Relaxed structures from a DFT study of Co on Ge's site at the 90° Shockley partial in Ge (Fd-3m)

They can include metastable forms and reference structures, such as a clean host or a free molecule. Learned potentials proposed many of the starting structures, and made any amorphous part.

The defect in the dipole's cell (CoGe575, charge +1), relaxed in r2SCAN:
576
Lattice="19.6782 -19.7375 0.0104 21.9969 19.7375 -0.0297 0 0 16.0607" pbc="T T T"
Ge 20.493 -16.855 0.026
Ge 22.779 -16.023 0.02
Ge 15.721 -13.568 0.021
Ge 22.685 -13.562 0.011
Ge 18.042 -12.741 0.018
Ge 24.966 -12.702 0.005
Ge 11.01 -10.303 0.022
Ge 18.016 -10.27 0.011
Ge 24.938 -10.257 -0.002
Ge 20.339 -9.451 0.005
Ge 20.378 -6.984 0.005
Ge 15.733 -6.158 0.002
Ge 22.703 -6.16 -0.004
Ge 29.558 -6.233 -0.008
Ge 8.616 -6.149 0.014
Ge 29.573 -3.8 -0.003
Ge 8.529 -3.671 0.003
Ge 15.84 -3.687 0.002
Ge 22.824 -3.695 -0.002
Ge 36.254 -3.726 0.033
Ge 31.868 -3.021 0.042
Ge 3.824 -2.882 0.03
Ge 18.213 -2.876 -0.003
Ge 18.54 -0.422 0.006
Ge 38.166 -0.427 0.047
Ge 35.489 2.835 0.041
Ge 7.672 2.916 -0.002
Ge 21.173 2.873 -0.002
Ge 14.365 3.019 0.013
Ge 23.523 3.695 -0.003
Ge 37.803 3.7 0.006
Ge 16.667 3.767 -0.002
Ge 30.681 6.024 0.032
Ge 16.726 6.206 0.001
Ge 23.626 6.16 -0.003
Ge 33.005 6.927 0.004
Ge 19.032 7.011 -0.005
Ge 25.97 6.961 0.003
Ge 25.993 9.435 0
Ge 19.047 9.464 0.002
Ge 28.326 10.248 0.014
Ge 14.454 10.262 0.009
Ge 21.354 10.283 -0.005
Ge 14.417 12.697 0.037
Ge 21.31 12.745 -0.002
Ge 28.295 12.73 0.001
Ge 16.689 13.558 0.007
Ge 23.619 13.561 -0.004
Ge 23.512 16.026 -0.001
Ge 18.849 16.852 0.01
Ge 3.482 -0.416 0.094
Ge 1.115 0.413 0.051
Ge 7.949 0.446 0.079
Ge 35.787 0.359 0.104
Ge 30.7 3.494 0.119
Ge 31.958 -0.578 0.318
Ge 13.932 0.641 0.273
Ge 11.609 0.647 1.305
Ge 11.046 3 1.841
Ge 12.199 -6.087 1.946
Ge 12.236 -3.581 1.878
Ge 24.386 0.397 1.923
Ge 8.714 7.064 1.935
Ge 17.028 -16.846 2.035
Ge 19.329 -16.016 2.033
Ge 19.226 -13.554 2.023
Ge 26.12 -13.527 1.998
Ge 14.502 -12.794 2.028
Ge 21.532 -12.732 2.016
Ge 14.502 -10.297 2.015
Ge 21.502 -10.268 2.01
Ge 28.372 -10.249 1.976
Ge 16.839 -9.461 2.021
Ge 30.686 -9.494 1.994
Ge 9.843 -9.444 2.03
Ge 23.807 -9.434 2.007
Ge 30.67 -7.074 1.997
Ge 16.878 -6.98 2.021
Ge 23.847 -6.975 2.004
Ge 9.847 -6.933 2.017
Ge 19.222 -6.166 2.012
Ge 26.161 -6.154 1.99
Ge 5.03 -3.693 2.042
Ge 19.339 -3.696 2.016
Ge 26.279 -3.692 1.988
Ge 21.69 -2.871 1.999
Ge 28.598 -2.871 2.016
Ge 35.106 -2.864 2.033
Ge 7.354 -2.831 2.048
Ge 14.682 -2.816 1.986
Ge 34.356 -0.469 2.016
Ge 22.003 -0.415 1.983
Ge 29.297 -0.45 1.995
Ge 17.501 0.423 2.034
Ge 39.334 0.423 2.009
Ge 4.259 2.886 2.02
Ge 17.729 2.883 2.01
Ge 24.698 2.854 1.986
Ge 34.141 3.532 2.021
Ge 27.101 3.615 1.981
Ge 20.052 3.705 2.004
Ge 6.508 3.765 1.983
Ge 13.276 3.897 1.993
Ge 34.163 6.05 2.009
Ge 27.152 6.103 1.993
Ge 20.155 6.167 2.003
Ge 13.301 6.304 2.005
Ge 29.516 6.892 2.036
Ge 15.61 7.042 2.007
Ge 22.477 6.99 2.001
Ge 29.519 9.404 2.015
Ge 15.607 9.474 2.016
Ge 22.506 9.457 2.004
Ge 17.9 10.294 2.005
Ge 24.829 10.273 2.003
Ge 17.849 12.745 2.008
Ge 24.797 12.744 2.006
Ge 20.144 13.564 2.004
Ge 27.119 13.572 2.007
Ge 20.028 16.019 2.002
Ge 22.316 16.849 2.001
Ge 21.988 19.314 2.012
Ge 32.945 -6.246 2.061
Ge 32.893 -3.811 2.109
Ge 15.185 -0.384 2.084
Ge 4.661 0.431 2.098
Ge 31.823 2.389 2.113
Ge 7.077 -0.359 2.202
Co 31.644 0.036 2.399
Ge 11.744 -0.359 3.609
Ge 11.131 -2.768 3.912
Ge 25.463 -0.426 3.937
Ge 27.823 0.331 3.852
Ge 35.782 0.386 3.904
Ge 9.891 3.851 3.862
Ge 9.873 6.276 3.92
Ge 20.502 -16.848 4.04
Ge 22.787 -16.013 4.037
Ge 15.727 -13.573 4.03
Ge 22.685 -13.556 4.025
Ge 18.047 -12.744 4.029
Ge 24.976 -12.726 4.015
Ge 11.009 -10.31 4.034
Ge 18.021 -10.276 4.023
Ge 24.94 -10.277 4.011
Ge 20.343 -9.455 4.017
Ge 27.235 -9.456 3.991
Ge 13.334 -9.432 4.013
Ge 20.383 -6.989 4.014
Ge 27.245 -7.022 4.001
Ge 13.352 -6.926 3.989
Ge 29.556 -6.282 4.005
Ge 22.703 -6.159 4.006
Ge 8.685 -6.062 4.034
Ge 15.714 -6.131 4.025
Ge 29.585 -3.871 4.006
Ge 22.826 -3.698 4.001
Ge 36.276 -3.718 4.019
Ge 15.794 -3.648 4.033
Ge 8.67 -3.538 4.027
Ge 3.796 -2.889 4.038
Ge 18.19 -2.862 4.022
Ge 25.152 -2.876 3.986
Ge 3.461 -0.423 4.046
Ge 38.178 -0.423 3.979
Ge 1.129 0.421 4.026
Ge 20.892 0.415 4.019
Ge 28.228 2.773 4.02
Ge 14.3 2.908 3.978
Ge 21.185 2.873 4.006
Ge 35.49 2.853 3.994
Ge 7.622 3.016 4.016
Ge 16.612 3.713 4.01
Ge 23.537 3.69 3.988
Ge 37.811 3.697 4.008
Ge 30.677 5.996 4.05
Ge 16.704 6.169 4.012
Ge 23.638 6.161 4.001
Ge 33 6.917 4.016
Ge 19.014 6.988 4.007
Ge 25.985 6.965 3.992
Ge 12.162 7.072 4.008
Ge 19.037 9.445 4.007
Ge 26.012 9.449 4.003
Ge 12.151 9.493 4.012
Ge 14.459 10.27 4.024
Ge 21.344 10.272 4.01
Ge 28.351 10.28 4.011
Ge 14.428 12.702 4.042
Ge 21.302 12.734 4.01
Ge 28.342 12.781 4.008
Ge 16.698 13.565 4.011
Ge 23.608 13.552 4.009
Ge 23.493 16.014 4.006
Ge 18.87 16.857 4.004
Ge 31.784 -2.885 4.114
Ge 18.517 -0.407 4.08
Ge 14.04 0.445 4.063
Ge 30.688 3.45 4.064
Ge 8.045 0.627 4.304
Ge 31.265 -0.443 4.654
Ge 10.358 0.635 5.344
Ge 28.979 -0.613 5.766
Ge 10.925 2.977 5.871
Ge 17.013 -16.855 6.05
Ge 19.318 -16.027 6.048
Ge 19.219 -13.563 6.04
Ge 26.121 -13.509 6.037
Ge 14.548 -12.742 6.036
Ge 21.525 -12.741 6.034
Ge 14.525 -10.263 6.019
Ge 21.491 -10.279 6.028
Ge 28.386 -10.253 5.994
Ge 23.795 -9.453 6.017
Ge 30.687 -9.454 6.026
Ge 9.84 -9.45 6.039
Ge 16.857 -9.446 6.027
Ge 16.893 -6.974 6.022
Ge 23.822 -7 6.017
Ge 30.685 -7.03 6.032
Ge 9.844 -6.943 6.038
Ge 19.234 -6.164 6.018
Ge 26.126 -6.191 6.005
Ge 12.192 -6.093 6.012
Ge 26.205 -3.751 6.006
Ge 5.013 -3.714 6.033
Ge 19.354 -3.699 6.016
Ge 12.222 -3.589 5.987
Ge 28.505 -2.99 5.987
Ge 21.703 -2.869 6.006
Ge 35.172 -2.891 6.041
Ge 7.317 -2.825 6.024
Ge 22.028 -0.416 6.008
Ge 34.914 -0.42 6.015
Ge 24.376 0.413 5.963
Ge 39.348 0.416 5.984
Ge 4.266 2.9 6.034
Ge 17.717 2.876 6.02
Ge 24.667 2.87 6.005
Ge 13.236 3.74 5.994
Ge 20.049 3.696 6.008
Ge 27.043 3.664 5.989
Ge 34.31 3.659 6.039
Ge 6.52 3.79 6.045
Ge 27.131 6.137 6.009
Ge 34.227 6.136 6.023
Ge 13.27 6.187 6
Ge 20.153 6.163 6.014
Ge 29.491 6.921 6.021
Ge 8.733 7.048 5.953
Ge 15.576 6.996 6.016
Ge 22.479 6.979 6.008
Ge 15.591 9.441 6.026
Ge 22.505 9.447 6.014
Ge 29.51 9.421 6.018
Ge 17.892 10.263 6.011
Ge 24.829 10.259 6.011
Ge 17.854 12.714 6.004
Ge 24.791 12.73 6.012
Ge 20.144 13.559 6.015
Ge 27.111 13.555 6.013
Ge 20.036 16.021 6.011
Ge 22.327 16.851 6.015
Ge 22.03 19.322 6.008
Ge 32.971 -6.215 6.054
Ge 32.938 -3.779 6.078
Ge 14.636 -2.816 6.065
Ge 6.798 -0.386 6.134
Ge 4.493 0.428 6.079
Ge 17.333 0.429 6.088
Ge 31.996 2.767 6.134
Ge 14.905 -0.347 6.2
Ge 32.624 0.354 6.485
Ge 10.224 -0.393 7.626
Ge 27.928 0.346 7.823
Ge 10.852 -2.805 7.92
Ge 25.52 -0.424 7.944
Ge 9.891 3.837 7.911
Ge 22.69 -13.557 8.042
Ge 18.049 -12.736 8.049
Ge 24.972 -12.694 8.035
Ge 18.018 -10.266 8.041
Ge 24.945 -10.248 8.029
Ge 13.343 -9.454 8.028
Ge 20.34 -9.449 8.035
Ge 27.248 -9.431 8
Ge 13.378 -6.966 8.003
Ge 20.375 -6.982 8.034
Ge 27.27 -6.988 8.013
Ge 15.732 -6.157 8.031
Ge 22.698 -6.16 8.024
Ge 29.577 -6.186 8.031
Ge 8.613 -6.148 8.043
Ge 36.315 -3.787 8.017
Ge 8.526 -3.671 8.034
Ge 15.84 -3.687 8.03
Ge 22.812 -3.694 8.024
Ge 29.613 -3.739 8.034
Ge 18.214 -2.876 8.023
Ge 25.142 -2.872 8.007
Ge 18.545 -0.422 8.029
Ge 38.337 -0.428 8.028
Ge 20.885 0.417 7.999
Ge 36.036 0.383 8.002
Ge 28.215 2.811 7.979
Ge 7.671 2.915 8.029
Ge 21.171 2.874 8.022
Ge 14.367 3.018 8.041
Ge 23.52 3.694 8.012
Ge 37.823 3.709 8.041
Ge 16.67 3.765 8.025
Ge 30.654 6.081 8.037
Ge 16.728 6.205 8.025
Ge 23.625 6.16 8.022
Ge 9.865 6.261 7.962
Ge 32.999 6.933 8.025
Ge 12.166 7.035 8.001
Ge 19.034 7.01 8.021
Ge 25.968 6.962 8.019
Ge 25.99 9.436 8.025
Ge 12.159 9.457 8.005
Ge 19.049 9.464 8.024
Ge 28.325 10.245 8.03
Ge 14.457 10.268 8.029
Ge 21.357 10.279 8.022
Ge 21.312 12.741 8.023
Ge 28.293 12.728 8.025
Ge 16.719 13.516 8.015
Ge 23.621 13.559 8.023
Ge 23.513 16.023 8.024
Ge 18.891 16.839 8.026
Ge 20.5 -16.853 8.057
Ge 22.784 -16.02 8.051
Ge 15.73 -13.562 8.05
Ge 11.008 -10.299 8.051
Ge 31.922 -2.971 8.149
Ge 3.825 -2.884 8.058
Ge 3.489 -0.417 8.126
Ge 1.128 0.414 8.084
Ge 7.943 0.445 8.111
Ge 35.52 2.823 8.052
Ge 30.628 3.582 8.051
Ge 14.426 12.705 8.052
Ge 13.936 0.639 8.303
Ge 32.5 -0.645 8.737
Ge 11.611 0.645 9.334
Ge 34.782 -0.631 9.828
Ge 12.238 -3.579 9.907
Ge 11.047 2.998 9.87
Ge 26.119 -13.529 10.028
Ge 21.531 -12.734 10.047
Ge 14.499 -10.297 10.045
Ge 21.498 -10.272 10.04
Ge 28.374 -10.252 10.004
Ge 30.689 -9.499 10.019
Ge 23.801 -9.44 10.036
Ge 30.68 -7.082 10.02
Ge 23.832 -6.984 10.032
Ge 9.846 -6.928 10.046
Ge 19.218 -6.168 10.042
Ge 26.141 -6.168 10.019
Ge 12.2 -6.083 9.976
Ge 19.332 -3.697 10.046
Ge 26.235 -3.712 10.02
Ge 35.22 -3.022 10.049
Ge 21.679 -2.872 10.028
Ge 28.545 -2.912 10.047
Ge 14.685 -2.814 10.016
Ge 21.979 -0.414 10.015
Ge 28.776 -0.446 9.956
Ge 24.346 0.408 9.958
Ge 17.733 2.884 10.04
Ge 24.669 2.863 10.018
Ge 34.169 3.529 10.043
Ge 27.061 3.643 10.01
Ge 20.056 3.705 10.034
Ge 6.507 3.763 10.014
Ge 13.278 3.895 10.022
Ge 27.137 6.125 10.025
Ge 34.156 6.052 10.031
Ge 20.156 6.169 10.034
Ge 13.303 6.3 10.033
Ge 15.613 7.038 10.03
Ge 22.48 6.988 10.032
Ge 8.714 7.062 9.964
Ge 29.511 9.425 10.042
Ge 15.612 9.468 10.036
Ge 22.505 9.455 10.036
Ge 17.907 10.284 10.035
Ge 24.83 10.269 10.035
Ge 17.862 12.73 10.038
Ge 24.794 12.742 10.038
Ge 20.153 13.557 10.035
Ge 27.118 13.567 10.039
Ge 20.043 16.011 10.033
Ge 22.327 16.846 10.034
Ge 17.039 -16.851 10.068
Ge 19.336 -16.017 10.066
Ge 19.227 -13.556 10.054
Ge 14.5 -12.795 10.056
Ge 16.837 -9.463 10.05
Ge 9.841 -9.437 10.059
Ge 16.874 -6.981 10.051
Ge 32.971 -6.293 10.105
Ge 32.957 -3.875 10.139
Ge 5.026 -3.697 10.074
Ge 7.351 -2.833 10.08
Ge 15.194 -0.383 10.114
Ge 4.651 0.428 10.139
Ge 17.513 0.423 10.064
Ge 39.367 0.421 10.056
Ge 31.704 2.769 10.13
Ge 4.258 2.884 10.053
Ge 29.495 6.924 10.058
Ge 22.011 19.311 10.055
Ge 7.07 -0.361 10.237
Ge 31.058 0.367 10.378
Ge 11.748 -0.359 11.639
Ge 11.132 -2.767 11.942
Ge 35.761 0.354 11.924
Ge 9.89 3.847 11.891
Ge 9.872 6.271 11.948
Ge 24.971 -12.735 12.046
Ge 24.931 -10.287 12.04
Ge 20.337 -9.46 12.047
Ge 27.226 -9.473 12.018
Ge 13.334 -9.428 12.043
Ge 20.374 -6.994 12.044
Ge 27.226 -7.044 12.026
Ge 13.353 -6.924 12.019
Ge 29.537 -6.318 12.021
Ge 22.693 -6.165 12.037
Ge 29.558 -3.914 12.028
Ge 22.804 -3.703 12.034
Ge 25.123 -2.882 12.022
Ge 25.361 -0.422 12.006
Ge 38.163 -0.433 12.003
Ge 27.674 0.378 11.963
Ge 35.479 2.828 12.03
Ge 14.302 2.909 12.008
Ge 21.183 2.875 12.043
Ge 7.622 3.013 12.047
Ge 16.614 3.714 12.04
Ge 23.534 3.691 12.035
Ge 37.801 3.686 12.033
Ge 16.704 6.171 12.042
Ge 23.637 6.162 12.039
Ge 32.999 6.925 12.048
Ge 19.014 6.99 12.041
Ge 25.983 6.967 12.038
Ge 12.162 7.064 12.036
Ge 19.035 9.449 12.047
Ge 12.153 9.481 12.038
Ge 26.01 9.451 12.04
Ge 21.344 10.271 12.045
Ge 21.299 12.734 12.049
Ge 28.341 12.78 12.043
Ge 23.607 13.551 12.045
Ge 23.488 16.014 12.047
Ge 18.891 16.85 12.041
Ge 20.499 -16.854 12.076
Ge 22.783 -16.018 12.07
Ge 15.72 -13.582 12.059
Ge 22.681 -13.563 12.056
Ge 18.04 -12.751 12.058
Ge 11.007 -10.304 12.062
Ge 18.017 -10.282 12.053
Ge 8.684 -6.061 12.066
Ge 15.715 -6.129 12.057
Ge 36.322 -3.77 12.083
Ge 15.795 -3.647 12.065
Ge 8.669 -3.538 12.059
Ge 31.791 -3.027 12.14
Ge 3.793 -2.892 12.075
Ge 18.19 -2.861 12.056
Ge 3.448 -0.427 12.093
Ge 18.522 -0.406 12.118
Ge 1.109 0.414 12.088
Ge 14.044 0.446 12.092
Ge 20.899 0.415 12.068
Ge 28.17 2.813 12.059
Ge 30.644 6.088 12.101
Ge 14.468 10.235 12.055
Ge 28.35 10.279 12.051
Ge 14.449 12.654 12.079
Ge 16.716 13.525 12.057
Ge 30.604 3.592 12.157
Ge 8.046 0.624 12.335
Ge 31.198 -0.68 12.61
Ge 10.361 0.634 13.373
Ge 28.937 -0.652 13.769
Ge 10.925 2.977 13.901
Ge 14.525 -10.263 14.049
Ge 28.379 -10.265 14.022
Ge 23.788 -9.462 14.046
Ge 23.811 -7.01 14.046
Ge 26.115 -6.207 14.031
Ge 12.193 -6.093 14.043
Ge 26.179 -3.768 14.033
Ge 12.223 -3.589 14.017
Ge 28.481 -3.033 14.01
Ge 21.701 -2.87 14.048
Ge 34.872 -0.452 14.049
Ge 13.236 3.74 14.025
Ge 20.049 3.698 14.046
Ge 13.269 6.187 14.032
Ge 20.153 6.164 14.049
Ge 8.729 7.039 13.982
Ge 22.479 6.98 14.045
Ge 22.505 9.448 14.049
Ge 24.829 10.26 14.048
Ge 24.791 12.731 14.048
Ge 27.112 13.554 14.048
Ge 16.994 -16.863 14.083
Ge 19.304 -16.036 14.078
Ge 19.21 -13.571 14.071
Ge 26.117 -13.515 14.068
Ge 14.546 -12.742 14.065
Ge 21.517 -12.749 14.064
Ge 21.484 -10.287 14.058
Ge 9.841 -9.45 14.074
Ge 30.682 -9.474 14.051
Ge 16.857 -9.447 14.058
Ge 30.673 -7.056 14.05
Ge 16.892 -6.975 14.053
Ge 9.845 -6.943 14.069
Ge 32.973 -6.284 14.082
Ge 19.234 -6.165 14.052
Ge 32.937 -3.867 14.098
Ge 5.013 -3.714 14.068
Ge 19.353 -3.7 14.052
Ge 35.147 -2.919 14.061
Ge 7.318 -2.826 14.056
Ge 14.637 -2.814 14.096
Ge 22.029 -0.417 14.071
Ge 4.495 0.427 14.113
Ge 17.332 0.431 14.123
Ge 24.38 0.411 14.065
Ge 39.252 0.4 14.059
Ge 31.97 2.827 14.139
Ge 4.264 2.897 14.066
Ge 17.716 2.878 14.054
Ge 24.667 2.869 14.055
Ge 27.043 3.661 14.068
Ge 34.304 3.666 14.07
Ge 6.519 3.786 14.075
Ge 27.132 6.136 14.059
Ge 34.225 6.141 14.053
Ge 29.488 6.929 14.102
Ge 15.577 6.99 14.052
Ge 15.593 9.432 14.067
Ge 29.508 9.428 14.07
Ge 17.89 10.267 14.057
Ge 17.849 12.719 14.07
Ge 20.137 13.564 14.056
Ge 20.027 16.028 14.065
Ge 22.318 16.852 14.06
Ge 21.969 19.318 14.065
Ge 6.8 -0.387 14.167
Ge 14.905 -0.346 14.232
Ge 32.571 0.406 14.24
Ge 10.228 -0.392 15.655
Ge 10.854 -2.806 15.95
Ge 9.891 3.838 15.941
Ge 27.239 -9.448 16.029
Ge 13.379 -6.967 16.034
Ge 27.253 -7.009 16.04
Ge 25.156 -2.871 16.046
Ge 25.626 -0.436 16.008
Ge 28.112 0.283 15.977
Ge 20.878 0.417 16.046
Ge 28.278 2.769 16.019
Ge 9.864 6.261 15.993
Ge 12.164 7.037 16.034
Ge 12.155 9.459 16.039
Ge 13.345 -9.456 16.059
